Relaxed surfaces of Hf3Zn11 (Immm)

Miller indices refer to the conventional cell with roughly a = 4.1 Å, b = 9.2 Å, c = 11.8 Å. A slab's termination, or an adsorbate's site, needn't be the most stable one. Unless it was free, the lattice is the bulk crystal's, which may come from another functional.

A (010) slab (6 Hf and 22 Zn atoms), relaxed in r2SCAN:
28
Lattice="4.0638 0 0 0 11.7438 0 0 0 23.5195" pbc="T T F"
Zn 0 1.844 7.714
Zn 0 9.9 7.714
Zn 2.032 0 7.966
Zn 0 4.436 8.243
Zn 0 7.308 8.243
Zn 0 0 9.498
Hf 2.032 2.565 9.487
Hf 2.032 9.179 9.487
Hf 2.032 5.872 9.665
Zn 0 4.107 10.739
Zn 0 7.637 10.739
Zn 2.032 0 11.01
Zn 0 1.694 11.407
Zn 0 10.049 11.407
Zn 2.032 4.178 12.112
Zn 2.032 7.566 12.112
Zn 0 5.872 12.51
Zn 2.032 1.765 12.78
Zn 2.032 9.978 12.78
Hf 0 0 13.855
Hf 0 3.307 14.032
Zn 2.032 5.872 14.021
Hf 0 8.436 14.032
Zn 2.032 1.436 15.276
Zn 2.032 10.308 15.276
Zn 0 5.872 15.554
Zn 2.032 4.028 15.805
Zn 2.032 7.716 15.805

A (010) slab with H added as an adsorbate (1 H, 12 Hf and 44 Zn atoms), relaxed in r2SCAN with the first 28 atoms held:
57
Lattice="8.1277 0 0 0 11.7438 0 0 0 23.5195" pbc="T T F"
Zn 0 1.844 6.464
Zn 4.064 1.844 6.464
Zn 0 9.9 6.464
Zn 4.064 9.9 6.464
Zn 2.032 0 6.716
Zn 6.096 0 6.716
Zn 0 4.436 6.993
Zn 4.064 4.436 6.993
Zn 0 7.308 6.993
Zn 4.064 7.308 6.993
Zn 0 0 8.248
Zn 4.064 0 8.248
Hf 2.032 2.565 8.237
Hf 6.096 2.565 8.237
Hf 2.032 9.179 8.237
Hf 6.096 9.179 8.237
Hf 2.032 5.872 8.415
Hf 6.096 5.872 8.415
Zn 0 4.107 9.489
Zn 4.064 4.107 9.489
Zn 0 7.637 9.489
Zn 4.064 7.637 9.489
Zn 2.032 0 9.76
Zn 6.096 0 9.76
Zn 0 1.694 10.157
Zn 4.064 1.694 10.157
Zn 0 10.049 10.157
Zn 4.064 10.049 10.157
Zn 2.025 4.18 10.874
Zn 6.102 4.18 10.874
Zn 2.028 7.561 10.866
Zn 6.099 7.561 10.866
Zn 0 5.876 11.261
Zn 4.064 5.873 11.261
Zn 2.036 1.768 11.53
Zn 6.092 1.768 11.53
Zn 2.024 9.974 11.53
Zn 6.103 9.974 11.53
Hf 0 0.009 12.608
Hf 4.064 11.71 12.577
Hf 0 3.282 12.822
Hf 4.064 3.323 12.802
Zn 2.032 5.878 12.779
Zn 6.096 5.878 12.779
Hf 0 8.44 12.796
Hf 4.064 8.438 12.78
H 0 1.56 13.915
Zn 2.182 1.438 14.03
Zn 5.945 1.438 14.03
Zn 2.034 10.296 14.024
Zn 6.094 10.296 14.024
Zn 0 5.866 14.315
Zn 4.064 5.888 14.317
Zn 2.05 4.059 14.567
Zn 6.078 4.059 14.567
Zn 2.038 7.713 14.562
Zn 6.09 7.713 14.562

A (010) slab with H added as an adsorbate (1 H, 12 Hf and 44 Zn atoms), relaxed in r2SCAN with the first 28 atoms held:
57
Lattice="8.1277 0 0 0 11.7438 0 0 0 23.5195" pbc="T T F"
Zn 0 1.844 6.464
Zn 4.064 1.844 6.464
Zn 0 9.9 6.464
Zn 4.064 9.9 6.464
Zn 2.032 0 6.716
Zn 6.096 0 6.716
Zn 0 4.436 6.993
Zn 4.064 4.436 6.993
Zn 0 7.308 6.993
Zn 4.064 7.308 6.993
Zn 0 0 8.248
Zn 4.064 0 8.248
Hf 2.032 2.565 8.237
Hf 6.096 2.565 8.237
Hf 2.032 9.179 8.237
Hf 6.096 9.179 8.237
Hf 2.032 5.872 8.415
Hf 6.096 5.872 8.415
Zn 0 4.107 9.489
Zn 4.064 4.107 9.489
Zn 0 7.637 9.489
Zn 4.064 7.637 9.489
Zn 2.032 0 9.76
Zn 6.096 0 9.76
Zn 0 1.694 10.157
Zn 4.064 1.694 10.157
Zn 0 10.049 10.157
Zn 4.064 10.049 10.157
Zn 2.031 4.145 10.87
Zn 6.093 4.184 10.863
Zn 2.031 7.599 10.87
Zn 6.092 7.56 10.863
Zn 4.06 5.872 11.256
Zn 8.122 5.872 11.256
Zn 6.116 1.78 11.529
Zn 6.116 9.964 11.53
Zn 2.025 1.721 11.551
Zn 2.025 10.023 11.551
Hf 4.153 0 12.508
Hf 0.017 0 12.708
Hf 4.054 3.299 12.795
Hf 8.122 3.331 12.781
Zn 2.027 5.872 12.751
Zn 6.092 5.872 12.78
Hf 4.053 8.445 12.795
Hf 8.122 8.413 12.781
Zn 6.064 1.459 14.035
Zn 2.085 1.583 14.011
Zn 2.085 10.161 14.011
Zn 6.064 10.285 14.035
Zn 4.059 5.872 14.303
Zn 8.124 5.872 14.318
H 1.217 0 14.389
Zn 6.091 4.036 14.564
Zn 2.023 4.094 14.572
Zn 2.023 7.65 14.572
Zn 6.09 7.708 14.563

A (010) slab with H added as an adsorbate (1 H, 12 Hf and 44 Zn atoms), relaxed in r2SCAN with the first 28 atoms held:
57
Lattice="8.1277 0 0 0 11.7438 0 0 0 23.5195" pbc="T T F"
Zn 0 1.844 6.464
Zn 4.064 1.844 6.464
Zn 0 9.9 6.464
Zn 4.064 9.9 6.464
Zn 2.032 0 6.716
Zn 6.096 0 6.716
Zn 0 4.436 6.993
Zn 4.064 4.436 6.993
Zn 0 7.308 6.993
Zn 4.064 7.308 6.993
Zn 0 0 8.248
Zn 4.064 0 8.248
Hf 2.032 2.565 8.237
Hf 6.096 2.565 8.237
Hf 2.032 9.179 8.237
Hf 6.096 9.179 8.237
Hf 2.032 5.872 8.415
Hf 6.096 5.872 8.415
Zn 0 4.107 9.489
Zn 4.064 4.107 9.489
Zn 0 7.637 9.489
Zn 4.064 7.637 9.489
Zn 2.032 0 9.76
Zn 6.096 0 9.76
Zn 0 1.694 10.157
Zn 4.064 1.694 10.157
Zn 0 10.049 10.157
Zn 4.064 10.049 10.157
Zn 2.02 4.176 10.859
Zn 6.108 4.175 10.861
Zn 6.101 7.543 10.882
Zn 2.028 7.557 10.871
Zn 4.068 5.87 11.254
Zn 8.126 5.868 11.286
Zn 2.016 1.769 11.535
Zn 6.11 1.771 11.539
Zn 2.031 9.974 11.527
Zn 6.099 9.966 11.525
Hf 4.069 11.736 12.568
Hf 8.126 11.737 12.604
Hf 4.052 3.296 12.751
Zn 6.071 5.817 12.805
Zn 2.057 5.853 12.78
Hf 4.064 8.435 12.779
Hf 0.003 8.464 12.803
Hf 0.005 3.326 12.869
Zn 2.048 1.393 14.022
Zn 6.096 1.403 14.026
Zn 2.05 10.314 14.024
Zn 6.083 10.31 14.024
Zn 4.051 5.891 14.325
Zn 8.121 6.046 14.257
Zn 5.952 3.943 14.578
Zn 2.158 3.95 14.564
Zn 2.063 7.733 14.557
Zn 6.059 7.727 14.554
H 0.209 4.266 14.718

A (010) slab with N added as an adsorbate (12 Hf, 1 N and 44 Zn atoms), relaxed in r2SCAN with the first 28 atoms held:
57
Lattice="8.1277 0 0 0 11.7438 0 0 0 23.5195" pbc="T T F"
Zn 0 1.844 6.464
Zn 4.064 1.844 6.464
Zn 0 9.9 6.464
Zn 4.064 9.9 6.464
Zn 2.032 0 6.716
Zn 6.096 0 6.716
Zn 0 4.436 6.993
Zn 4.064 4.436 6.993
Zn 0 7.308 6.993
Zn 4.064 7.308 6.993
Zn 0 0 8.248
Zn 4.064 0 8.248
Hf 2.032 2.565 8.237
Hf 6.096 2.565 8.237
Hf 2.032 9.179 8.237
Hf 6.096 9.179 8.237
Hf 2.032 5.872 8.415
Hf 6.096 5.872 8.415
Zn 0 4.107 9.489
Zn 4.064 4.107 9.489
Zn 0 7.637 9.489
Zn 4.064 7.637 9.489
Zn 2.032 0 9.76
Zn 6.096 0 9.76
Zn 0 1.694 10.157
Zn 4.064 1.694 10.157
Zn 0 10.049 10.157
Zn 4.064 10.049 10.157
Zn 2.024 4.175 10.883
Zn 6.104 4.175 10.883
Zn 2.03 7.576 10.854
Zn 6.098 7.576 10.854
Zn 0 5.875 11.249
Zn 4.064 5.865 11.282
Zn 2.038 1.766 11.523
Zn 6.089 1.766 11.523
Zn 2.027 9.981 11.525
Zn 6.101 9.981 11.525
Hf 4.064 0.003 12.613
Hf 0 0.024 12.738
Hf 4.064 3.283 12.826
Zn 2.01 5.917 12.764
Zn 6.118 5.917 12.764
Hf 0 8.43 12.802
Hf 4.064 8.446 12.785
Hf 0 3.275 12.95
N 0 1.568 13.996
Zn 2.097 10.249 14.019
Zn 6.031 10.249 14.019
Zn 2.121 1.472 14.104
Zn 6.007 1.472 14.104
Zn 4.064 5.928 14.285
Zn 0 5.893 14.353
Zn 2.129 4.153 14.585
Zn 5.998 4.153 14.585
Zn 2.036 7.705 14.574
Zn 6.092 7.705 14.574

A (010) slab with N added as an adsorbate (12 Hf, 1 N and 44 Zn atoms), relaxed in r2SCAN with the first 28 atoms held:
57
Lattice="8.1277 0 0 0 11.7438 0 0 0 23.5195" pbc="T T F"
Zn 0 1.844 6.464
Zn 4.064 1.844 6.464
Zn 0 9.9 6.464
Zn 4.064 9.9 6.464
Zn 2.032 0 6.716
Zn 6.096 0 6.716
Zn 0 4.436 6.993
Zn 4.064 4.436 6.993
Zn 0 7.308 6.993
Zn 4.064 7.308 6.993
Zn 0 0 8.248
Zn 4.064 0 8.248
Hf 2.032 2.565 8.237
Hf 6.096 2.565 8.237
Hf 2.032 9.179 8.237
Hf 6.096 9.179 8.237
Hf 2.032 5.872 8.415
Hf 6.096 5.872 8.415
Zn 0 4.107 9.489
Zn 4.064 4.107 9.489
Zn 0 7.637 9.489
Zn 4.064 7.637 9.489
Zn 2.032 0 9.76
Zn 6.096 0 9.76
Zn 0 1.694 10.157
Zn 4.064 1.694 10.157
Zn 0 10.049 10.157
Zn 4.064 10.049 10.157
Zn 2.032 4.261 10.829
Zn 2.032 7.483 10.829
Zn 6.096 4.136 10.851
Zn 6.096 7.607 10.851
Zn 4.099 5.872 11.233
Zn 8.092 5.872 11.233
Zn 2.032 1.904 11.467
Zn 2.032 9.84 11.467
Zn 6.096 1.71 11.57
Zn 6.096 10.033 11.57
Zn 2.032 5.872 12.718
Hf 0.236 0 12.776
Hf 3.828 0 12.778
Hf 4.106 3.383 12.768
Hf 8.086 3.383 12.768
Zn 6.096 5.871 12.788
Hf 4.105 8.36 12.768
Hf 8.086 8.36 12.768
N 2.031 0 13.764
Zn 6.097 1.392 14.016
Zn 6.097 10.351 14.015
Zn 2.031 1.911 14.107
Zn 2.031 9.832 14.107
Zn 4.083 5.872 14.324
Zn 8.109 5.872 14.323
Zn 6.096 4.002 14.588
Zn 2.032 4.257 14.592
Zn 2.032 7.487 14.594
Zn 6.096 7.741 14.587
